Relaxed structures from a DFT study of SiMe3(NEt2) adsorbed on 4H-SiC(0001), with one OH on each top Si atom

They can include metastable forms and reference structures, such as a clean host or a free molecule. Learned potentials proposed many of the starting structures, and made any amorphous part.

A slab (C55H43NO12Si49), relaxed in r2SCAN+rVV10 with the first 36 atoms held:
160
Lattice="10.6518 0 0 -5.3259 9.2248 0 0 0 32" pbc="T T F"
H 0 0 5
H 5.326 0 5
H 2.663 1.538 5
H 7.989 1.538 5
H 0 3.075 5
H 5.326 3.075 5
H -2.663 4.613 5
H 2.663 4.613 5
H 0 6.15 5
H 5.326 6.15 5
H -2.663 7.688 5
H 2.663 7.688 5
C 0 0 6.098
C 5.326 0 6.098
C 2.663 1.537 6.098
C 7.989 1.537 6.098
C 0 3.075 6.098
C 5.326 3.075 6.098
C -2.663 4.612 6.098
C 2.663 4.612 6.098
C 0 6.15 6.098
C 5.326 6.15 6.098
C -2.663 7.687 6.098
C 2.663 7.687 6.098
Si 3.551 0 6.729
Si 8.877 0 6.729
Si 0.888 1.537 6.729
Si 6.213 1.537 6.729
Si -1.775 3.075 6.729
Si 3.551 3.075 6.729
Si 0.888 4.612 6.729
Si 6.213 4.612 6.729
Si -1.775 6.15 6.729
Si 3.551 6.15 6.729
Si -4.438 7.687 6.729
Si 0.888 7.687 6.729
C 3.55 0.001 8.617
C 8.877 0.001 8.617
C 0.888 1.536 8.617
C 6.213 1.536 8.617
C -1.775 3.077 8.617
C 3.551 3.076 8.617
C 0.888 4.612 8.617
C 6.214 4.611 8.617
C -1.775 6.151 8.617
C 3.551 6.151 8.617
C -4.438 7.686 8.617
C 0.888 7.686 8.617
Si 2.663 1.539 9.247
Si 7.989 1.54 9.245
Si 0 3.074 9.246
Si 5.326 3.073 9.246
Si -2.663 4.614 9.247
Si 2.663 4.614 9.246
Si 0 6.149 9.246
Si 5.326 6.148 9.246
Si -2.663 7.689 9.247
Si 2.663 7.689 9.245
Si -5.325 9.223 9.246
Si 0 9.223 9.246
C 2.663 1.542 11.131
C 7.989 1.543 11.127
C 0 3.071 11.129
C 5.326 3.07 11.129
C -2.663 4.618 11.13
C 2.663 4.617 11.129
C 0 6.146 11.129
C 5.327 6.145 11.13
C -2.663 7.692 11.131
C 2.663 7.691 11.127
C 0 9.221 11.129
C 5.327 9.221 11.13
Si 1.776 0.006 11.767
Si 7.102 0.007 11.76
Si 4.438 1.531 11.764
Si 9.764 1.532 11.763
Si 1.776 3.081 11.765
Si 7.101 3.082 11.764
Si -0.888 4.607 11.765
Si 4.438 4.606 11.763
Si -3.55 6.157 11.767
Si 1.775 6.156 11.763
Si -0.888 7.681 11.765
Si 4.438 7.681 11.763
C 7.108 0.018 13.648
C 1.781 0.017 13.662
C 4.443 1.521 13.656
C 9.769 1.523 13.654
C 1.781 3.092 13.658
C 7.106 3.092 13.657
C -0.883 4.597 13.656
C 4.443 4.595 13.654
C -3.546 6.168 13.66
C 1.78 6.167 13.655
C -0.883 7.671 13.656
C 4.443 7.67 13.653
Si 2.675 1.557 14.268
Si 8.002 1.557 14.263
Si 0.012 3.056 14.265
Si 5.338 3.055 14.265
Si -2.651 4.632 14.267
Si 2.675 4.633 14.264
Si 0.012 6.132 14.266
Si 5.336 6.13 14.263
Si -2.651 7.708 14.274
Si 2.674 7.708 14.26
Si -5.316 9.206 14.262
Si 0.016 9.206 14.259
O 2.785 1.637 15.918
O 8.105 1.629 15.913
O 0.119 2.986 15.913
O 5.437 2.981 15.915
O -2.542 4.701 15.916
O 2.783 4.71 15.914
O 5.423 6.042 15.912
O 0.113 6.054 15.916
O -2.517 7.766 15.917
O 2.77 7.786 15.907
O -5.226 9.135 15.908
O 0.141 9.137 15.904
H 1.994 2.012 16.335
H 7.302 1.984 16.324
H -0.679 2.632 16.336
H 4.639 2.607 16.321
H 1.989 5.084 16.328
H 7.318 5.074 16.335
H 4.628 5.644 16.303
H -0.685 5.676 16.318
H 1.972 8.158 16.315
H -0.649 8.78 16.34
H 4.606 8.816 16.319
H -3.281 8.109 16.406
H 4.53 7.435 17.922
H 0.538 1.132 17.973
H 3.77 0.288 18.154
H 6.542 6.229 18.226
H -0.84 7.892 18.24
H -2.373 6.268 18.407
C -1.132 8.764 18.829
C -3.313 6.435 18.947
C 4.366 7.659 18.977
C 0.493 1.151 19.063
H 3.435 8.226 19.053
N -3.389 7.84 19.33
H -0.228 9.175 19.283
H -0.396 1.715 19.36
H 1.364 1.701 19.429
H 4.21 6.708 19.494
Si -4.88 8.629 19.735
H 7.335 4.421 19.753
C -2.156 8.384 19.89
C 7.234 5.449 20.109
H 2.927 0.05 20.48
H 6.267 5.542 20.607
H -1.707 7.675 20.6
H -2.639 5.622 20.854
C 5.499 8.732 21.589
H 9.893 0.033 21.817
H 5.44 7.739 22.041
H 0.979 0.05 22.09

A slab (C55H43NO12Si49), relaxed in r2SCAN+rVV10 with the first 36 atoms held:
160
Lattice="10.6518 0 0 -5.3259 9.2248 0 0 0 32" pbc="T T F"
H 0 0 5
H 5.326 0 5
H 2.663 1.538 5
H 7.989 1.538 5
H 0 3.075 5
H 5.326 3.075 5
H -2.663 4.613 5
H 2.663 4.613 5
H 0 6.15 5
H 5.326 6.15 5
H -2.663 7.688 5
H 2.663 7.688 5
C 0 0 6.098
C 5.326 0 6.098
C 2.663 1.537 6.098
C 7.989 1.537 6.098
C 0 3.075 6.098
C 5.326 3.075 6.098
C -2.663 4.612 6.098
C 2.663 4.612 6.098
C 0 6.15 6.098
C 5.326 6.15 6.098
C -2.663 7.687 6.098
C 2.663 7.687 6.098
Si 3.551 0 6.729
Si 8.877 0 6.729
Si 0.888 1.537 6.729
Si 6.213 1.537 6.729
Si -1.775 3.075 6.729
Si 3.551 3.075 6.729
Si 0.888 4.612 6.729
Si 6.213 4.612 6.729
Si -1.775 6.15 6.729
Si 3.551 6.15 6.729
Si -4.438 7.687 6.729
Si 0.888 7.687 6.729
C 3.551 0.001 8.617
C 8.877 0.001 8.617
C 0.888 1.536 8.617
C 6.214 1.536 8.617
C -1.775 3.076 8.617
C 3.551 3.076 8.617
C 0.888 4.611 8.617
C 6.214 4.611 8.617
C -1.775 6.151 8.617
C 3.551 6.151 8.617
C -4.438 7.686 8.617
C 0.888 7.686 8.617
Si 2.663 1.539 9.246
Si 7.989 1.539 9.245
Si 0 3.074 9.247
Si 5.326 3.073 9.246
Si -2.662 4.614 9.247
Si 2.663 4.614 9.246
Si 0 6.148 9.247
Si 5.326 6.148 9.246
Si -2.662 7.689 9.246
Si 2.663 7.688 9.246
Si -5.325 9.223 9.246
Si 0 9.223 9.246
C 2.663 1.542 11.129
C 7.989 1.542 11.128
C 0 3.071 11.13
C 5.326 3.071 11.129
C -2.662 4.617 11.131
C 2.663 4.617 11.13
C 0 6.145 11.131
C 5.326 6.145 11.129
C -2.662 7.692 11.13
C 2.664 7.691 11.128
C 0 9.22 11.129
C 5.327 9.22 11.129
Si 1.776 0.007 11.765
Si 7.102 0.006 11.761
Si 4.438 1.532 11.763
Si 9.765 1.531 11.763
Si 1.776 3.082 11.765
Si 7.101 3.081 11.763
Si -0.887 4.606 11.768
Si 4.439 4.606 11.764
Si -3.551 6.157 11.764
Si 1.776 6.156 11.765
Si -0.888 7.681 11.766
Si 4.439 7.681 11.764
C 7.107 0.016 13.65
C 1.781 0.017 13.657
C 4.444 1.522 13.654
C 9.77 1.52 13.654
C 1.781 3.092 13.657
C 7.107 3.091 13.654
C -0.881 4.596 13.663
C 4.444 4.596 13.656
C -3.546 6.168 13.654
C 1.781 6.166 13.657
C -0.883 7.671 13.659
C 4.444 7.67 13.655
Si 2.676 1.557 14.265
Si 8.001 1.555 14.259
Si 0.013 3.053 14.266
Si 5.339 3.056 14.266
Si -2.653 4.633 14.264
Si 2.675 4.632 14.267
Si 0.013 6.132 14.272
Si 5.338 6.131 14.264
Si -2.651 7.707 14.267
Si 2.675 7.707 14.264
Si -5.314 9.205 14.265
Si 0.014 9.208 14.259
O 2.782 1.634 15.915
O 8.111 1.616 15.907
O 0.12 2.958 15.915
O 5.439 2.983 15.915
O -2.567 4.711 15.91
O 2.776 4.706 15.916
O 0.146 6.075 15.917
O 5.441 6.056 15.914
O -2.55 7.782 15.916
O 2.777 7.79 15.913
O -5.213 9.13 15.915
O 0.134 9.153 15.906
H 1.983 2.004 16.323
H 7.316 1.968 16.336
H -0.657 2.542 16.322
H 4.641 2.612 16.322
H 1.98 5.079 16.328
H 7.271 5.052 16.315
H 4.645 5.688 16.328
H -3.35 8.147 16.327
H 1.988 8.19 16.312
H -0.651 8.792 16.345
H 4.641 8.757 16.323
H -0.646 5.796 16.399
H 8.691 3.384 17.787
H 0.509 4.193 18.142
H 0.654 7.764 18.145
H -3.193 6.231 18.224
H 1.449 5.639 18.432
H -1.065 8.063 18.405
C 8.69 3.197 18.861
C 0.799 4.902 18.923
C -0.094 8.001 18.903
H -1.134 2.526 19.103
H 7.761 2.671 19.103
C -3.289 5.935 19.272
H 0.147 8.978 19.328
H 6.394 5.444 19.4
N -0.386 5.592 19.412
H 2.5 3.724 19.584
Si -1.883 4.81 19.793
H -3.313 6.852 19.868
C 1.595 4.172 20.003
C -0.131 6.914 19.97
H 0.996 3.376 20.449
H 0.812 6.913 20.532
H -0.909 7.156 20.703
H 1.895 4.853 20.802
C -2.068 4.478 21.631
H 7.6 4.059 21.858
H -1.315 3.769 21.983
H -1.961 5.391 22.221

A slab (C55H43NO12Si49), relaxed in r2SCAN+rVV10 with the first 36 atoms held:
160
Lattice="10.6518 0 0 -5.3259 9.2248 0 0 0 32" pbc="T T F"
H 0 0 5
H 5.326 0 5
H 2.663 1.538 5
H 7.989 1.538 5
H 0 3.075 5
H 5.326 3.075 5
H -2.663 4.613 5
H 2.663 4.613 5
H 0 6.15 5
H 5.326 6.15 5
H -2.663 7.688 5
H 2.663 7.688 5
C 0 0 6.098
C 5.326 0 6.098
C 2.663 1.537 6.098
C 7.989 1.537 6.098
C 0 3.075 6.098
C 5.326 3.075 6.098
C -2.663 4.612 6.098
C 2.663 4.612 6.098
C 0 6.15 6.098
C 5.326 6.15 6.098
C -2.663 7.687 6.098
C 2.663 7.687 6.098
Si 3.551 0 6.729
Si 8.877 0 6.729
Si 0.888 1.537 6.729
Si 6.213 1.537 6.729
Si -1.775 3.075 6.729
Si 3.551 3.075 6.729
Si 0.888 4.612 6.729
Si 6.213 4.612 6.729
Si -1.775 6.15 6.729
Si 3.551 6.15 6.729
Si -4.438 7.687 6.729
Si 0.888 7.687 6.729
C 3.551 0.001 8.617
C 8.877 0.001 8.617
C 0.888 1.536 8.617
C 6.213 1.536 8.617
C -1.775 3.076 8.617
C 3.551 3.076 8.617
C 0.888 4.611 8.617
C 6.214 4.611 8.617
C -1.775 6.151 8.617
C 3.551 6.151 8.617
C -4.438 7.686 8.617
C 0.888 7.686 8.617
Si 2.663 1.539 9.246
Si 7.989 1.539 9.246
Si 0 3.073 9.245
Si 5.326 3.073 9.246
Si -2.663 4.614 9.246
Si 2.663 4.614 9.246
Si 0 6.148 9.246
Si 5.326 6.148 9.246
Si -2.663 7.689 9.246
Si 2.663 7.689 9.246
Si -5.326 9.223 9.246
Si 0 9.223 9.246
C 2.663 1.542 11.128
C 7.989 1.542 11.129
C 0 3.07 11.128
C 5.326 3.071 11.129
C -2.663 4.617 11.129
C 2.663 4.617 11.129
C 0 6.145 11.13
C 5.326 6.146 11.13
C -2.662 7.691 11.13
C 2.663 7.692 11.13
C 0 9.22 11.129
C 5.326 9.22 11.129
Si 1.776 0.006 11.764
Si 7.101 0.006 11.764
Si 4.438 1.531 11.764
Si 9.765 1.531 11.762
Si 1.775 3.081 11.762
Si 7.101 3.082 11.763
Si -0.888 4.606 11.763
Si 4.439 4.607 11.764
Si -3.551 6.156 11.765
Si 1.776 6.157 11.765
Si -0.887 7.681 11.765
Si 4.438 7.681 11.766
C 1.782 0.016 13.654
C 7.105 0.017 13.655
C 4.443 1.521 13.655
C 9.77 1.521 13.653
C 1.78 3.091 13.653
C 7.106 3.092 13.655
C -0.883 4.595 13.654
C 4.443 4.597 13.654
C -3.546 6.167 13.658
C 1.782 6.168 13.657
C -0.882 7.67 13.657
C 4.443 7.671 13.658
Si 2.675 1.556 14.264
Si 8.001 1.557 14.258
Si 0.012 3.055 14.263
Si 5.337 3.057 14.263
Si -2.651 4.631 14.266
Si 2.675 4.63 14.261
Si 0.013 6.129 14.264
Si 5.337 6.13 14.268
Si -2.65 7.707 14.266
Si 2.674 7.709 14.269
Si -5.312 9.206 14.263
Si 0.011 9.206 14.265
O 2.776 1.631 15.914
O 8.116 1.626 15.904
O 0.114 2.979 15.913
O 5.437 2.991 15.911
O -2.544 4.704 15.915
O 2.778 4.693 15.909
O 0.117 6.044 15.911
O 5.442 6.053 15.918
O -2.544 7.784 15.915
O 2.784 7.792 15.917
O -5.2 9.137 15.911
O 0.114 9.138 15.914
H 7.312 1.948 16.341
H 1.974 1.991 16.323
H -0.688 2.616 16.32
H 4.633 2.643 16.328
H 1.972 5.032 16.329
H 7.308 5.062 16.33
H -0.684 5.685 16.325
H 4.659 5.661 16.333
H -3.344 8.146 16.328
H 2.014 8.194 16.35
H -0.687 8.785 16.332
H 4.646 8.8 16.333
H 3.066 6.309 17.944
H 9.102 0.807 18.145
H 6.092 1.429 18.143
H 0.139 7.275 18.085
H 7.544 2.405 18.44
H 4.141 8.334 18.352
C 9.148 0.005 18.892
C 6.686 1.924 18.915
C 2.985 6.125 19.017
H 2.558 5.128 19.155
C 0.141 7.237 19.177
H 6.082 2.715 19.366
H 3.994 6.111 19.438
N 2.491 8.978 19.421
H 0.523 0.51 19.456
H -0.305 6.286 19.48
H -0.511 8.034 19.543
Si 1.89 7.404 19.826
C 10.208 0.348 19.938
C 7.122 0.911 19.968
H 6.23 0.555 20.494
H -0.696 1.258 20.485
H 7.731 1.416 20.732
H 4.99 8.762 20.662
C 1.858 7.118 21.68
H 1.435 6.138 21.919
H 2.864 7.16 22.104
H 1.252 7.867 22.196

A slab (C55H43NO12Si49), relaxed in r2SCAN+rVV10 with the first 36 atoms held:
160
Lattice="10.6518 0 0 -5.3259 9.2248 0 0 0 32" pbc="T T F"
H 0 0 5
H 5.326 0 5
H 2.663 1.538 5
H 7.989 1.538 5
H 0 3.075 5
H 5.326 3.075 5
H -2.663 4.613 5
H 2.663 4.613 5
H 0 6.15 5
H 5.326 6.15 5
H -2.663 7.688 5
H 2.663 7.688 5
C 0 0 6.098
C 5.326 0 6.098
C 2.663 1.537 6.098
C 7.989 1.537 6.098
C 0 3.075 6.098
C 5.326 3.075 6.098
C -2.663 4.612 6.098
C 2.663 4.612 6.098
C 0 6.15 6.098
C 5.326 6.15 6.098
C -2.663 7.687 6.098
C 2.663 7.687 6.098
Si 3.551 0 6.729
Si 8.877 0 6.729
Si 0.888 1.537 6.729
Si 6.213 1.537 6.729
Si -1.775 3.075 6.729
Si 3.551 3.075 6.729
Si 0.888 4.612 6.729
Si 6.213 4.612 6.729
Si -1.775 6.15 6.729
Si 3.551 6.15 6.729
Si -4.438 7.687 6.729
Si 0.888 7.687 6.729
C 3.551 0.001 8.617
C 8.877 0.001 8.617
C 0.888 1.536 8.617
C 6.213 1.536 8.617
C -1.775 3.076 8.617
C 3.55 3.076 8.617
C 0.887 4.611 8.617
C 6.213 4.611 8.617
C -1.775 6.151 8.617
C 3.551 6.151 8.617
C -4.438 7.686 8.617
C 0.888 7.686 8.617
Si 2.663 1.539 9.246
Si 7.989 1.538 9.245
Si 0 3.073 9.246
Si 5.325 3.073 9.246
Si -2.663 4.614 9.245
Si 2.663 4.614 9.246
Si 0 6.149 9.247
Si 5.326 6.148 9.246
Si -2.663 7.689 9.247
Si 2.663 7.689 9.246
Si -5.326 9.223 9.246
Si 0 9.223 9.247
C 2.663 1.542 11.13
C 7.989 1.541 11.128
C 0 3.07 11.129
C 5.325 3.07 11.129
C -2.663 4.617 11.128
C 2.662 4.617 11.129
C 0 6.146 11.13
C 5.326 6.146 11.128
C -2.662 7.692 11.13
C 2.663 7.692 11.129
C 0 9.22 11.131
C 5.326 9.22 11.129
Si 1.775 0.007 11.764
Si 7.101 0.006 11.765
Si 4.438 1.531 11.766
Si 9.764 1.531 11.763
Si 1.775 3.081 11.765
Si 7.101 3.08 11.761
Si -0.888 4.606 11.763
Si 4.438 4.607 11.763
Si -3.551 6.156 11.763
Si 1.775 6.156 11.765
Si -0.887 7.681 11.768
Si 4.438 7.681 11.764
C 7.106 3.09 13.649
C 1.779 0.018 13.654
C 7.106 0.016 13.657
C 4.442 1.521 13.659
C 9.769 1.52 13.655
C 1.78 3.092 13.657
C -0.883 4.595 13.653
C 4.443 4.597 13.654
C -3.546 6.166 13.654
C 1.781 6.167 13.657
C -0.882 7.671 13.663
C 4.443 7.67 13.656
Si 2.674 1.557 14.267
Si 8 1.557 14.264
Si 0.011 3.055 14.265
Si 5.339 3.058 14.259
Si -2.652 4.629 14.258
Si 2.675 4.632 14.265
Si 0.012 6.127 14.266
Si 5.338 6.131 14.265
Si -2.654 7.707 14.264
Si 2.675 7.707 14.267
Si -5.315 9.205 14.264
Si 0.011 9.207 14.272
O 2.774 1.632 15.916
O 8.102 1.64 15.913
O 0.112 2.98 15.914
O 5.459 3.003 15.906
O -2.543 4.69 15.906
O 2.781 4.709 15.915
O 0.119 6.033 15.915
O 5.438 6.058 15.915
O -2.57 7.786 15.91
O 2.775 7.782 15.916
O -5.212 9.131 15.913
O 0.145 9.15 15.917
H 1.973 1.997 16.326
H 7.312 2.038 16.312
H -0.686 2.608 16.323
H 4.674 2.642 16.345
H 7.313 5.042 16.335
H 1.982 5.079 16.322
H -0.657 5.617 16.323
H 4.64 5.686 16.322
H -3.383 8.13 16.314
H 1.979 8.156 16.327
H 4.643 8.763 16.327
H -0.647 8.872 16.401
H -1.971 6.451 17.779
H 0.506 7.277 18.149
H 2.094 0.052 18.244
H 5.937 1.634 18.155
H 4.21 1.905 18.395
H 1.426 8.736 18.442
C 5.176 1.856 18.905
C -1.959 6.252 18.851
C 0.782 7.992 18.93
H -1.118 5.593 19.079
H -2.877 5.709 19.096
H 5.397 2.836 19.336
C -3.324 8.966 19.287
H -4.283 8.454 19.407
N -0.417 8.667 19.405
H 2.491 6.837 19.609
Si -1.898 7.86 19.794
H 1.959 0.649 19.895
C 5.143 0.767 19.969
C 1.576 7.275 20.019
H 6.082 0.776 20.54
H 0.984 6.471 20.461
H 4.356 0.997 20.695
H 1.86 7.96 20.82
C -2.065 7.513 21.631
H -3.042 7.081 21.863
H -1.301 6.811 21.973
H -1.963 8.424 22.226
